Relaxed structures from a DFT study of Ta at the Σ11 (113)[1-10] symmetric tilt grain boundary in bcc Mo

They can include metastable forms and reference structures, such as a clean host or a free molecule. Learned potentials proposed many of the starting structures, and made any amorphous part.

A periodic cell (Mo167Ta), relaxed in r2SCAN with the first 24 atoms held:
168
Lattice="6.6838 7.3892 0 -6.6838 7.3892 0 0 0 27.1508" pbc="T T T"
Mo -1.114 4.393 0.204
Mo 3.342 4.393 0.204
Mo -5.57 7.175 0.159
Mo -1.114 7.175 0.159
Mo 3.342 7.175 0.159
Mo 1.114 11.782 0.204
Mo -1.114 1.754 0.411
Mo -3.342 9.143 0.411
Mo 1.114 9.143 0.411
Mo -3.342 6.43 1.465
Mo 1.114 6.43 1.465
Mo 5.57 6.43 1.465
Mo -3.342 3.718 1.669
Mo 1.114 3.717 1.669
Mo -1.114 11.107 1.669
Mo -5.57 8.432 25.178
Mo -1.114 8.432 25.178
Mo 3.342 8.432 25.178
Mo 1.114 3.627 25.896
Mo -1.114 11.016 25.896
Mo 3.342 11.016 25.896
Mo -3.342 6.364 26.037
Mo 1.114 6.364 26.037
Mo 5.57 6.364 26.037
Mo -5.57 8.52 2.286
Mo -1.114 8.52 2.286
Mo 3.342 8.52 2.286
Mo -1.115 5.722 2.753
Mo 3.341 5.722 2.753
Mo 1.113 13.111 2.753
Mo -1.115 3.079 3.087
Mo -3.343 10.468 3.089
Mo 1.113 10.468 3.088
Mo -3.342 7.798 3.659
Mo 1.114 7.798 3.659
Mo 5.57 7.798 3.659
Mo -3.342 5.052 4.149
Mo 1.113 5.053 4.149
Mo -1.115 12.442 4.147
Mo 1.115 2.414 4.574
Mo -1.113 9.802 4.575
Mo 3.342 9.803 4.574
Mo -5.569 7.097 5.075
Mo -1.114 7.098 5.076
Mo 3.342 7.097 5.075
Mo -1.114 4.413 5.553
Mo 3.342 4.412 5.551
Mo 1.114 11.801 5.551
Mo -1.114 1.746 5.997
Mo -3.341 9.135 6
Mo 1.114 9.135 6
Mo -3.339 6.44 6.488
Mo 1.114 6.44 6.488
Mo 5.571 6.44 6.485
Mo -3.34 3.749 6.972
Mo 1.114 3.748 6.972
Mo -1.113 11.139 6.968
Mo -5.567 8.454 7.447
Mo 3.341 8.454 7.447
Mo -1.113 8.451 7.453
Mo -1.112 5.753 7.938
Mo 3.341 5.753 7.933
Mo 1.117 13.142 7.934
Mo -1.112 3.088 8.394
Mo -3.339 10.476 8.39
Mo 1.116 10.476 8.39
Mo 5.572 7.8 8.845
Mo -3.335 7.796 8.852
Mo 1.111 7.797 8.852
Mo -3.34 5.08 9.363
Mo 1.115 5.08 9.363
Mo -1.113 12.47 9.358
Mo 1.122 2.45 9.801
Mo -1.112 9.848 9.801
Mo 3.339 9.839 9.8
Mo 3.339 7.09 10.25
Mo -5.563 7.09 10.25
Mo -1.112 7.079 10.275
Mo -1.111 4.407 10.878
Mo 3.345 4.424 10.888
Mo 1.118 11.813 10.889
Mo -1.111 1.764 11.183
Mo -3.337 9.166 11.183
Mo 1.115 9.166 11.184
Mo -3.339 6.355 11.621
Mo 1.116 6.355 11.62
Mo 5.573 6.358 11.589
Mo -3.337 3.763 12.309
Mo 1.114 3.763 12.308
Mo -1.112 11.176 12.321
Mo -5.568 8.417 12.455
Mo 3.345 8.416 12.455
Mo -1.111 8.462 12.463
Mo 5.574 7.604 13.731
Mo -3.338 7.655 13.742
Mo 1.119 7.654 13.741
Mo -1.112 2.94 13.763
Ta -1.113 5.648 13.809
Mo -3.348 10.421 13.775
Mo 1.125 10.421 13.775
Mo 3.332 5.654 13.984
Mo 1.128 13.043 13.982
Mo -5.569 8.376 15.042
Mo -1.11 8.397 15.049
Mo 3.35 8.376 15.042
Mo -3.325 3.697 15.237
Mo 1.103 3.697 15.237
Mo -1.111 11.089 15.239
Mo -3.338 6.288 15.861
Mo 1.115 6.288 15.861
Mo 5.573 6.285 15.873
Mo -1.111 1.679 16.335
Mo -3.341 9.088 16.333
Mo 1.119 9.088 16.333
Mo -1.111 4.33 16.663
Mo 3.343 4.336 16.662
Mo 1.119 11.725 16.663
Mo -5.561 7.004 17.234
Mo -1.111 7 17.23
Mo 3.338 7.004 17.234
Mo 1.12 2.358 17.725
Mo 3.343 9.747 17.726
Mo -1.111 9.752 17.731
Mo -3.34 4.996 18.151
Mo 1.115 4.996 18.152
Mo -1.113 12.387 18.151
Mo -3.339 7.703 18.655
Mo 1.115 7.703 18.656
Mo 5.572 7.704 18.659
Mo -1.112 2.998 19.126
Mo -3.339 10.387 19.13
Mo 1.116 10.387 19.13
Mo -1.112 5.663 19.577
Mo 3.342 5.662 19.576
Mo 1.117 13.051 19.576
Mo -5.568 8.358 20.062
Mo -1.113 8.356 20.062
Mo 3.343 8.358 20.062
Mo 1.114 3.659 20.548
Mo 3.344 11.048 20.548
Mo -1.113 11.049 20.552
Mo -3.341 6.341 21.025
Mo 1.115 6.341 21.025
Mo 5.571 6.341 21.026
Mo -1.112 1.654 21.517
Mo -3.34 9.043 21.514
Mo 1.116 9.043 21.514
Mo -1.114 4.318 21.967
Mo 3.342 4.318 21.969
Mo 1.115 11.707 21.969
Mo -5.569 6.992 22.427
Mo -1.113 6.993 22.427
Mo 3.343 6.992 22.427
Mo 1.115 2.321 22.938
Mo -1.113 9.71 22.938
Mo 3.343 9.71 22.938
Mo -3.343 4.945 23.385
Mo 1.114 4.946 23.385
Mo -1.115 12.336 23.386
Mo -3.342 7.702 23.832
Mo 1.114 7.701 23.832
Mo 5.57 7.702 23.832
Mo -1.114 2.981 24.473
Mo -3.342 10.369 24.472
Mo 1.113 10.369 24.472
Mo -1.113 5.625 24.766
Mo 3.343 5.626 24.766
Mo 1.115 13.015 24.766

A periodic cell (Mo167Ta), relaxed in r2SCAN with the first 24 atoms held:
168
Lattice="6.6838 7.3892 0 -6.6838 7.3892 0 0 0 27.1508" pbc="T T T"
Mo -1.114 4.393 0.204
Mo 3.342 4.393 0.204
Mo -5.57 7.175 0.159
Mo -1.114 7.175 0.159
Mo 3.342 7.175 0.159
Mo 1.114 11.782 0.204
Mo -1.114 1.754 0.411
Mo -3.342 9.143 0.411
Mo 1.114 9.143 0.411
Mo -3.342 6.43 1.465
Mo 1.114 6.43 1.465
Mo 5.57 6.43 1.465
Mo -3.342 3.718 1.669
Mo 1.114 3.717 1.669
Mo -1.114 11.107 1.669
Mo -5.57 8.432 25.178
Mo -1.114 8.432 25.178
Mo 3.342 8.432 25.178
Mo 1.114 3.627 25.896
Mo -1.114 11.016 25.896
Mo 3.342 11.016 25.896
Mo -3.342 6.364 26.037
Mo 1.114 6.364 26.037
Mo 5.57 6.364 26.037
Mo -5.57 8.522 2.286
Mo -1.114 8.522 2.286
Mo 3.342 8.522 2.287
Mo -1.115 5.725 2.75
Mo 3.341 5.724 2.752
Mo 1.113 13.113 2.752
Mo -1.115 3.083 3.092
Mo -3.343 10.472 3.089
Mo 1.113 10.472 3.089
Mo -3.342 7.802 3.657
Mo 1.115 7.802 3.657
Mo 5.57 7.803 3.655
Mo -3.343 5.058 4.148
Mo 1.114 5.058 4.148
Mo -1.115 12.446 4.149
Mo 1.114 2.418 4.574
Mo -1.113 9.81 4.571
Mo 3.344 9.808 4.574
Mo -5.57 7.103 5.077
Mo -1.114 7.103 5.075
Mo 3.343 7.104 5.077
Mo -1.113 4.42 5.547
Mo 3.341 4.418 5.551
Mo 1.115 11.807 5.551
Mo -1.113 1.754 6.002
Mo -3.341 9.141 5.998
Mo 1.115 9.141 5.998
Mo -3.34 6.448 6.482
Mo 1.116 6.448 6.482
Mo 5.572 6.45 6.482
Mo -3.342 3.755 6.968
Mo 1.117 3.755 6.968
Mo -1.113 11.145 6.973
Mo -5.566 8.46 7.447
Mo -1.112 8.464 7.438
Mo 3.341 8.461 7.447
Mo -1.112 5.757 7.937
Mo 3.342 5.759 7.936
Mo 1.118 13.149 7.936
Mo -1.111 3.091 8.383
Mo -3.337 10.482 8.391
Mo 1.115 10.482 8.391
Mo -3.343 7.811 8.845
Mo 1.119 7.811 8.845
Mo 5.572 7.805 8.846
Mo -3.352 5.093 9.353
Mo 1.127 5.093 9.353
Mo -1.113 12.482 9.36
Mo 1.112 2.468 9.808
Mo -1.111 9.853 9.807
Mo 3.349 9.857 9.809
Mo -5.57 7.1 10.25
Mo -1.112 7.126 10.237
Mo 3.347 7.1 10.25
Mo 3.354 4.428 10.896
Ta -1.111 4.453 10.939
Mo 1.109 11.818 10.896
Mo -1.111 1.76 11.196
Mo -3.338 9.173 11.189
Mo 1.115 9.173 11.189
Mo -3.35 6.364 11.6
Mo 1.129 6.364 11.599
Mo 5.573 6.366 11.604
Mo -3.377 3.773 12.349
Mo 1.154 3.773 12.349
Mo -1.111 11.17 12.328
Mo -5.56 8.423 12.461
Mo -1.111 8.428 12.463
Mo 3.338 8.424 12.461
Mo -3.338 7.622 13.734
Mo 1.119 7.621 13.734
Mo 5.574 7.627 13.736
Mo -1.112 3.018 13.788
Mo -3.34 10.403 13.784
Mo 1.116 10.403 13.784
Mo -1.112 5.64 14.038
Mo 3.352 5.66 14.027
Mo 1.108 13.05 14.028
Mo -5.565 8.368 15.043
Mo -1.109 8.364 15.041
Mo 3.346 8.367 15.042
Mo 1.117 3.686 15.26
Mo -1.111 11.073 15.252
Mo 3.345 11.075 15.26
Mo -3.342 6.274 15.863
Mo 1.119 6.274 15.863
Mo 5.573 6.274 15.861
Mo -1.111 1.684 16.332
Mo -3.338 9.069 16.333
Mo 1.117 9.069 16.333
Mo -1.111 4.325 16.681
Mo 3.347 4.321 16.671
Mo 1.116 11.71 16.671
Mo -5.568 6.995 17.239
Mo -1.111 6.996 17.239
Mo 3.345 6.995 17.239
Mo 1.118 2.347 17.73
Mo -1.11 9.736 17.729
Mo 3.345 9.736 17.731
Mo -3.341 4.989 18.156
Mo 1.116 4.989 18.156
Mo -1.112 12.378 18.154
Mo -3.34 7.692 18.656
Mo 1.116 7.692 18.656
Mo 5.572 7.692 18.656
Mo -1.112 2.989 19.133
Mo -3.339 10.377 19.132
Mo 1.116 10.377 19.132
Mo -1.112 5.655 19.581
Mo 3.344 5.654 19.579
Mo 1.116 13.043 19.579
Mo -5.569 8.35 20.067
Mo -1.113 8.35 20.067
Mo 3.343 8.35 20.067
Mo 1.116 3.652 20.552
Mo -1.112 11.041 20.552
Mo 3.344 11.041 20.552
Mo -3.341 6.335 21.029
Mo 1.115 6.335 21.029
Mo 5.571 6.335 21.028
Mo -1.112 1.647 21.515
Mo -3.34 9.036 21.515
Mo 1.116 9.036 21.515
Mo -1.113 4.313 21.972
Mo 3.343 4.313 21.972
Mo 1.114 11.702 21.972
Mo -5.569 6.988 22.428
Mo -1.113 6.988 22.429
Mo 3.343 6.988 22.428
Mo 1.115 2.318 22.941
Mo -1.113 9.707 22.94
Mo 3.343 9.707 22.941
Mo -3.343 4.943 23.386
Mo 1.113 4.943 23.386
Mo -1.114 12.332 23.386
Mo -3.342 7.699 23.832
Mo 1.114 7.699 23.832
Mo 5.57 7.699 23.832
Mo -1.114 2.978 24.472
Mo -3.342 10.367 24.472
Mo 1.114 10.367 24.472
Mo -1.113 5.624 24.768
Mo 3.343 5.624 24.767
Mo 1.115 13.013 24.768

A periodic cell (Mo167Ta), relaxed in r2SCAN with the first 24 atoms held:
168
Lattice="6.6838 7.3892 0 -6.6838 7.3892 0 0 0 27.1508" pbc="T T T"
Mo -1.114 4.393 0.204
Mo 3.342 4.393 0.204
Mo -5.57 7.175 0.159
Mo -1.114 7.175 0.159
Mo 3.342 7.175 0.159
Mo 1.114 11.782 0.204
Mo -1.114 1.754 0.411
Mo -3.342 9.143 0.411
Mo 1.114 9.143 0.411
Mo -3.342 6.43 1.465
Mo 1.114 6.43 1.465
Mo 5.57 6.43 1.465
Mo -3.342 3.718 1.669
Mo 1.114 3.717 1.669
Mo -1.114 11.107 1.669
Mo -5.57 8.432 25.178
Mo -1.114 8.432 25.178
Mo 3.342 8.432 25.178
Mo 1.114 3.627 25.896
Mo -1.114 11.016 25.896
Mo 3.342 11.016 25.896
Mo -3.342 6.364 26.037
Mo 1.114 6.364 26.037
Mo 5.57 6.364 26.037
Mo -5.57 8.521 2.286
Mo -1.114 8.521 2.286
Mo 3.342 8.521 2.286
Mo -1.115 5.722 2.753
Mo 3.341 5.722 2.753
Mo 1.113 13.112 2.753
Mo -1.115 3.08 3.088
Mo -3.343 10.469 3.088
Mo 1.113 10.469 3.088
Mo -3.342 7.799 3.659
Mo 1.114 7.799 3.659
Mo 5.57 7.799 3.659
Mo -3.343 5.054 4.148
Mo 1.113 5.054 4.148
Mo -1.115 12.443 4.148
Mo 1.115 2.415 4.574
Mo -1.113 9.804 4.574
Mo 3.343 9.804 4.574
Mo -5.569 7.098 5.076
Mo -1.114 7.099 5.076
Mo 3.342 7.098 5.076
Mo -1.114 4.414 5.551
Mo 3.342 4.413 5.551
Mo 1.114 11.803 5.551
Mo -1.114 1.747 5.999
Mo -3.341 9.137 5.999
Mo 1.115 9.137 5.999
Mo -3.34 6.441 6.485
Mo 1.116 6.441 6.486
Mo 5.571 6.441 6.486
Mo -3.341 3.75 6.97
Mo 1.115 3.75 6.97
Mo -1.113 11.139 6.97
Mo -5.568 8.455 7.448
Mo -1.113 8.454 7.448
Mo 3.343 8.455 7.448
Mo -1.113 5.755 7.934
Mo 3.343 5.754 7.935
Mo 1.116 13.143 7.935
Mo -1.111 3.088 8.39
Mo -3.339 10.477 8.392
Mo 1.117 10.477 8.392
Mo -3.34 7.8 8.849
Mo 1.116 7.8 8.849
Mo 5.572 7.8 8.849
Mo -3.341 5.084 9.359
Mo 1.116 5.084 9.359
Mo -1.113 12.472 9.36
Mo 1.118 2.456 9.803
Mo -1.111 9.846 9.804
Mo 3.343 9.845 9.803
Mo -5.568 7.091 10.254
Mo -1.112 7.09 10.257
Mo 3.345 7.09 10.254
Mo -1.111 4.423 10.877
Mo 3.346 4.421 10.887
Mo 1.116 11.811 10.887
Mo -1.111 1.778 11.188
Mo -3.338 9.163 11.189
Mo 1.116 9.163 11.189
Mo -3.34 6.356 11.605
Mo 1.117 6.356 11.605
Mo 5.572 6.357 11.604
Mo -3.339 3.776 12.302
Mo 1.116 3.776 12.302
Mo -1.111 11.167 12.31
Mo -5.567 8.428 12.457
Mo -1.111 8.433 12.46
Mo 3.344 8.427 12.457
Mo -3.336 7.617 13.74
Mo 1.117 7.616 13.74
Mo 5.575 7.624 13.73
Mo -1.112 3.012 13.762
Mo -3.341 10.402 13.771
Mo 1.117 10.402 13.771
Mo -1.112 5.637 13.868
Mo 3.363 5.652 13.936
Mo 1.096 13.042 13.935
Mo -5.559 8.367 15.038
Mo -1.109 8.376 15.037
Mo 3.34 8.366 15.037
Mo 1.146 3.684 15.213
Mo -1.111 11.081 15.238
Mo 3.316 11.074 15.213
Mo -3.348 6.281 15.866
Mo 1.125 6.281 15.867
Mo 5.572 6.281 15.861
Mo -1.111 1.66 16.323
Mo -3.339 9.077 16.33
Mo 1.117 9.077 16.329
Ta -1.111 4.345 16.63
Mo 3.351 4.329 16.659
Mo 1.111 11.718 16.659
Mo -5.569 6.999 17.234
Mo -1.111 7.022 17.244
Mo 3.346 6.999 17.234
Mo 1.116 2.355 17.723
Mo -1.111 9.741 17.726
Mo 3.346 9.745 17.723
Mo -1.113 12.383 18.15
Mo -3.354 4.996 18.158
Mo 1.129 4.995 18.158
Mo -3.342 7.701 18.658
Mo 1.118 7.701 18.658
Mo 5.572 7.695 18.657
Mo -1.112 2.987 19.138
Mo -3.337 10.38 19.13
Mo 1.114 10.38 19.13
Mo -1.112 5.657 19.575
Mo 3.342 5.658 19.574
Mo 1.117 13.047 19.574
Mo -5.566 8.352 20.063
Mo -1.112 8.355 20.069
Mo 3.341 8.352 20.063
Mo -1.112 11.045 20.547
Mo 1.117 3.655 20.552
Mo 3.341 11.044 20.552
Mo -3.341 6.339 21.029
Mo 1.115 6.339 21.029
Mo 5.571 6.341 21.028
Mo -1.112 1.652 21.511
Mo -3.34 9.04 21.515
Mo 1.115 9.04 21.515
Mo -1.113 4.317 21.973
Mo 3.342 4.316 21.97
Mo 1.115 11.706 21.97
Mo -5.569 6.991 22.425
Mo -1.113 6.99 22.428
Mo 3.343 6.991 22.425
Mo 1.115 2.319 22.938
Mo -1.113 9.71 22.94
Mo 3.344 9.709 22.938
Mo -3.343 4.945 23.385
Mo 1.114 4.946 23.385
Mo -1.115 12.334 23.385
Mo -3.342 7.701 23.833
Mo 1.115 7.701 23.833
Mo 5.57 7.702 23.835
Mo -1.114 2.98 24.468
Mo -3.342 10.369 24.471
Mo 1.113 10.369 24.472
Mo -1.113 5.626 24.769
Mo 3.343 5.625 24.767
Mo 1.115 13.014 24.767

A periodic cell (Mo167Ta), relaxed in r2SCAN with the first 24 atoms held:
168
Lattice="6.6838 7.3892 0 -6.6838 7.3892 0 0 0 27.1508" pbc="T T T"
Mo -1.114 4.393 0.204
Mo 3.342 4.393 0.204
Mo -5.57 7.175 0.159
Mo -1.114 7.175 0.159
Mo 3.342 7.175 0.159
Mo 1.114 11.782 0.204
Mo -1.114 1.754 0.411
Mo -3.342 9.143 0.411
Mo 1.114 9.143 0.411
Mo -3.342 6.43 1.465
Mo 1.114 6.43 1.465
Mo 5.57 6.43 1.465
Mo -3.342 3.718 1.669
Mo 1.114 3.717 1.669
Mo -1.114 11.107 1.669
Mo -5.57 8.432 25.178
Mo -1.114 8.432 25.178
Mo 3.342 8.432 25.178
Mo 1.114 3.627 25.896
Mo -1.114 11.016 25.896
Mo 3.342 11.016 25.896
Mo -3.342 6.364 26.037
Mo 1.114 6.364 26.037
Mo 5.57 6.364 26.037
Mo -5.57 8.522 2.286
Mo -1.114 8.522 2.286
Mo 3.342 8.523 2.285
Mo -1.115 5.724 2.752
Mo 3.341 5.724 2.751
Mo 1.113 13.114 2.752
Mo -1.114 3.083 3.088
Mo -3.343 10.472 3.088
Mo 1.113 10.472 3.089
Mo -3.341 7.803 3.656
Mo 1.114 7.802 3.657
Mo 5.57 7.802 3.657
Mo -3.342 5.058 4.147
Mo 1.114 5.057 4.147
Mo -1.115 12.447 4.148
Mo 1.115 2.419 4.572
Mo -1.112 9.808 4.572
Mo 3.343 9.808 4.573
Mo -5.569 7.103 5.076
Mo -1.113 7.103 5.076
Mo 3.343 7.103 5.074
Mo -1.113 4.418 5.55
Mo 3.343 4.419 5.549
Mo 1.114 11.808 5.55
Mo -1.113 1.753 5.997
Mo -3.341 9.143 5.998
Mo 1.115 9.142 5.997
Mo -3.34 6.447 6.481
Mo 1.116 6.448 6.483
Mo 5.572 6.448 6.483
Mo -3.34 3.755 6.968
Mo 1.115 3.757 6.97
Mo -1.111 11.146 6.97
Mo -5.567 8.462 7.445
Mo -1.112 8.463 7.445
Mo 3.344 8.462 7.446
Mo -1.112 5.761 7.934
Mo 3.344 5.762 7.932
Mo 1.117 13.15 7.934
Mo -1.111 3.096 8.389
Mo -3.339 10.488 8.386
Mo 1.117 10.485 8.389
Mo -3.339 7.815 8.847
Mo 1.118 7.81 8.846
Mo 5.571 7.81 8.846
Mo -3.34 5.093 9.353
Mo 1.117 5.094 9.357
Mo -1.113 12.483 9.357
Mo 1.115 2.467 9.803
Mo -1.109 9.856 9.803
Mo 3.346 9.857 9.806
Mo -5.571 7.098 10.248
Mo -1.107 7.098 10.248
Mo 3.345 7.098 10.25
Mo -1.107 4.429 10.895
Mo 3.346 4.428 10.89
Mo 1.115 11.818 10.895
Mo -1.113 1.783 11.185
Mo -3.338 9.166 11.182
Mo 1.12 9.172 11.185
Mo -3.338 6.36 11.584
Mo 1.117 6.37 11.6
Mo 5.575 6.37 11.6
Mo -3.338 3.787 12.321
Mo 1.095 3.789 12.306
Mo -1.088 11.177 12.305
Mo -5.561 8.43 12.455
Mo -1.116 8.429 12.455
Mo 3.346 8.437 12.455
Mo -3.337 7.574 13.731
Mo 1.112 7.638 13.729
Mo 5.583 7.639 13.729
Mo -1.118 3.022 13.78
Ta -3.339 10.387 13.777
Mo 1.124 10.411 13.78
Mo -1.09 5.649 13.999
Mo 1.096 13.038 13.997
Mo 3.345 5.714 14.071
Mo -5.557 8.364 15.044
Mo -1.116 8.363 15.043
Mo 3.347 8.368 15.039
Mo -3.338 3.692 15.246
Mo 1.095 3.688 15.264
Mo -1.088 11.077 15.264
Mo -3.338 6.268 15.88
Mo 1.114 6.279 15.859
Mo 5.577 6.279 15.859
Mo -1.113 1.679 16.334
Mo -3.338 9.065 16.338
Mo 1.121 9.068 16.333
Mo -1.108 4.322 16.671
Mo 3.346 4.321 16.673
Mo 1.116 11.711 16.671
Mo -5.57 6.994 17.239
Mo -1.107 6.994 17.239
Mo 3.346 6.994 17.238
Mo 1.116 2.348 17.733
Mo -1.108 9.737 17.733
Mo 3.346 9.737 17.728
Mo -3.34 4.991 18.158
Mo 1.118 4.991 18.158
Mo -1.114 12.38 18.158
Mo -3.339 7.697 18.656
Mo 1.118 7.693 18.656
Mo 5.571 7.693 18.656
Mo -1.111 2.989 19.133
Mo -3.339 10.381 19.136
Mo 1.117 10.378 19.133
Mo -1.112 5.655 19.579
Mo 3.345 5.655 19.581
Mo 1.117 13.045 19.579
Mo -5.568 8.35 20.067
Mo -1.112 8.351 20.067
Mo 3.344 8.35 20.067
Mo 1.115 3.653 20.553
Mo -1.111 11.042 20.552
Mo 3.344 11.041 20.553
Mo -3.34 6.335 21.031
Mo 1.116 6.336 21.029
Mo 5.571 6.336 21.029
Mo -1.112 1.648 21.516
Mo -3.339 9.038 21.515
Mo 1.116 9.037 21.516
Mo -1.113 4.313 21.972
Mo 3.343 4.314 21.974
Mo 1.115 11.703 21.972
Mo -5.568 6.989 22.428
Mo -1.113 6.988 22.428
Mo 3.344 6.988 22.429
Mo 1.115 2.318 22.941
Mo -1.112 9.707 22.941
Mo 3.344 9.707 22.941
Mo -3.342 4.943 23.387
Mo 1.114 4.943 23.387
Mo -1.114 12.332 23.387
Mo -3.341 7.7 23.834
Mo 1.114 7.7 23.833
Mo 5.57 7.7 23.833
Mo -1.114 2.979 24.472
Mo -3.342 10.368 24.472
Mo 1.114 10.368 24.472
Mo -1.113 5.624 24.768
Mo 3.343 5.624 24.769
Mo 1.115 13.014 24.768

A periodic cell (Mo167Ta), relaxed in r2SCAN with the first 24 atoms held:
168
Lattice="6.6838 7.3892 0 -6.6838 7.3892 0 0 0 27.1508" pbc="T T T"
Mo -1.114 4.393 0.204
Mo 3.342 4.393 0.204
Mo -5.57 7.175 0.159
Mo -1.114 7.175 0.159
Mo 3.342 7.175 0.159
Mo 1.114 11.782 0.204
Mo -1.114 1.754 0.411
Mo -3.342 9.143 0.411
Mo 1.114 9.143 0.411
Mo -3.342 6.43 1.465
Mo 1.114 6.43 1.465
Mo 5.57 6.43 1.465
Mo -3.342 3.718 1.669
Mo 1.114 3.717 1.669
Mo -1.114 11.107 1.669
Mo -5.57 8.432 25.178
Mo -1.114 8.432 25.178
Mo 3.342 8.432 25.178
Mo 1.114 3.627 25.896
Mo -1.114 11.016 25.896
Mo 3.342 11.016 25.896
Mo -3.342 6.364 26.037
Mo 1.114 6.364 26.037
Mo 5.57 6.364 26.037
Mo -5.57 8.521 2.288
Mo -1.114 8.522 2.286
Mo 3.342 8.522 2.286
Mo 1.113 13.112 2.748
Mo -1.115 5.724 2.751
Mo 3.341 5.724 2.751
Mo -1.116 3.082 3.089
Mo -3.342 10.471 3.089
Mo 1.113 10.471 3.09
Mo -3.342 7.801 3.659
Mo 1.115 7.804 3.656
Mo 5.571 7.801 3.659
Mo 1.113 5.057 4.146
Mo -3.343 5.057 4.151
Mo -1.114 12.447 4.151
Mo 1.115 2.42 4.571
Mo -1.114 9.808 4.574
Mo 3.344 9.808 4.574
Mo -5.569 7.103 5.081
Mo -1.113 7.102 5.076
Mo 3.342 7.102 5.076
Mo -1.113 4.42 5.548
Mo 3.342 4.42 5.548
Mo 1.114 11.81 5.55
Mo -1.115 1.752 5.996
Mo -3.339 9.141 5.996
Mo 1.115 9.142 6.002
Mo -3.336 6.445 6.486
Mo 1.116 6.449 6.48
Mo 5.568 6.445 6.486
Mo -3.338 3.755 6.975
Mo 1.116 3.756 6.971
Mo -1.115 11.145 6.975
Mo -5.568 8.451 7.429
Mo -1.109 8.461 7.448
Mo 3.34 8.46 7.448
Mo -1.114 5.765 7.935
Mo 3.345 5.765 7.935
Mo 1.116 13.145 7.939
Mo -1.128 3.103 8.381
Mo -3.322 10.492 8.381
Mo 1.117 10.489 8.395
Mo -3.338 7.81 8.85
Mo 1.116 7.805 8.852
Mo 5.57 7.81 8.85
Mo -3.34 5.095 9.366
Mo 1.115 5.124 9.353
Mo -1.113 12.484 9.366
Ta 1.117 2.465 9.819
Mo -1.105 9.857 9.812
Mo 3.338 9.857 9.811
Mo -5.568 7.089 10.259
Mo -1.112 7.101 10.256
Mo 3.345 7.101 10.255
Mo -1.112 4.436 10.897
Mo 3.347 4.436 10.897
Mo 1.117 11.824 10.899
Mo -1.134 1.784 11.2
Mo -3.317 9.173 11.2
Mo 1.117 9.177 11.195
Mo -3.338 6.368 11.608
Mo 1.117 6.377 11.61
Mo 5.572 6.368 11.608
Mo -3.343 3.794 12.33
Mo 1.116 3.801 12.337
Mo -1.108 11.184 12.331
Mo -5.567 8.442 12.468
Mo -1.113 8.437 12.465
Mo 3.346 8.437 12.465
Mo -3.335 7.627 13.741
Mo 1.118 7.63 13.741
Mo 5.572 7.628 13.74
Mo -1.115 3.025 13.786
Mo -3.337 10.414 13.787
Mo 1.116 10.408 13.782
Mo -1.115 5.663 14.027
Mo 3.348 5.664 14.025
Mo 1.116 13.047 14.005
Mo -5.565 8.365 15.044
Mo -1.109 8.368 15.046
Mo 3.346 8.367 15.046
Mo -1.11 11.076 15.25
Mo 3.344 11.076 15.25
Mo 1.117 3.688 15.25
Mo -3.34 6.274 15.865
Mo 1.117 6.273 15.866
Mo 5.574 6.274 15.865
Mo -1.111 1.683 16.333
Mo -3.339 9.073 16.333
Mo 1.117 9.073 16.336
Mo -1.111 4.323 16.672
Mo 3.346 4.323 16.672
Mo 1.117 11.713 16.671
Mo -5.567 6.995 17.238
Mo -1.112 6.995 17.239
Mo 3.345 6.995 17.239
Mo 1.118 2.349 17.729
Mo -1.11 9.738 17.73
Mo 3.345 9.738 17.73
Mo -3.341 4.989 18.155
Mo 1.116 4.989 18.155
Mo -1.112 12.378 18.155
Mo -3.34 7.693 18.656
Mo 1.116 7.693 18.657
Mo 5.572 7.693 18.656
Mo -1.111 2.989 19.133
Mo -3.339 10.378 19.133
Mo 1.116 10.378 19.133
Mo -1.112 5.655 19.58
Mo 3.344 5.655 19.58
Mo 1.116 13.044 19.579
Mo -5.568 8.35 20.067
Mo 3.344 8.35 20.067
Mo -1.113 8.35 20.067
Mo 1.116 3.652 20.551
Mo -1.112 11.041 20.552
Mo 3.344 11.041 20.552
Mo -3.341 6.335 21.028
Mo 1.115 6.335 21.028
Mo 5.571 6.335 21.028
Mo -1.112 1.648 21.516
Mo -3.34 9.037 21.515
Mo 1.116 9.037 21.516
Mo -1.113 4.313 21.972
Mo 3.342 4.313 21.972
Mo 1.114 11.703 21.972
Mo -5.569 6.988 22.428
Mo -1.113 6.988 22.428
Mo 3.343 6.988 22.428
Mo 1.115 2.318 22.94
Mo -1.113 9.707 22.94
Mo 3.343 9.707 22.94
Mo -3.343 4.943 23.386
Mo 1.114 4.943 23.386
Mo -1.114 12.332 23.386
Mo -3.342 7.699 23.832
Mo 1.114 7.699 23.832
Mo 5.57 7.699 23.832
Mo -1.114 2.978 24.473
Mo -3.342 10.368 24.472
Mo 1.114 10.367 24.473
Mo -1.113 5.625 24.767
Mo 3.343 5.624 24.767
Mo 1.115 13.014 24.767
